Relaxed point defects in As7Te2Zn12 (C2/m)

Each is one defect in a periodic cell, named by the atoms that it adds and removes. Nearby atoms may have rearranged, and its site needn't be the most stable one. Unless it was free, the lattice is the bulk crystal's, which may come from another functional.

One interstitial Zn atom (As14Te4Zn25), relaxed in r2SCAN with the lattice free:
43
Lattice="-6.9108 2.1185 -0.0093 -0.0141 8.4257 -0.0044 -0.4676 2.1159 -16.202" pbc="T T T"
As -7.333 8.417 -16.179
As -0.491 10.496 -16.201
Zn -2.744 7.011 -16.139
Zn -2.791 11.235 -16.11
Zn -6.722 10.766 -14.808
Zn -6.685 6.626 -14.675
As -4.27 6.244 -14.423
As -4.324 10.477 -14.401
Zn -3.858 8.402 -13.186
Zn -3.802 4.208 -13.128
Te -1.192 4.041 -12.542
Te -1.198 8.26 -12.53
Zn -0.395 1.991 -11.089
Zn -0.516 6.093 -11.084
As -4.88 4.066 -10.908
As -4.905 8.291 -10.902
Zn -2.551 8.317 -10.089
Zn -4.214 6.122 -9.831
Zn -4.209 10.481 -9.787
As -1.773 2 -8.966
As -1.781 6.206 -8.943
Zn -5.955 4.199 -8.514
Zn -6.02 8.454 -8.488
Zn -1.362 4.093 -7.659
Zn -1.264 8.341 -7.644
As -5.638 6.33 -7.367
As -5.564 10.548 -7.331
Zn -3.365 1.996 -6.21
Zn -3.444 6.228 -6.233
As -2.506 4.13 -5.433
As -2.5 8.312 -5.427
Zn -6.962 6.269 -5.161
Zn -6.953 10.464 -5.158
Te -6.165 4.165 -3.771
Te -6.12 8.368 -3.792
Zn -3.556 4.214 -3.176
Zn -3.509 8.439 -3.168
As -3.053 2.063 -1.879
As -3.022 6.251 -1.915
Zn -0.68 2.596 -1.664
Zn -0.659 6.813 -1.723
Zn -4.622 2.806 -0.201
Zn -4.557 7.005 -0.23
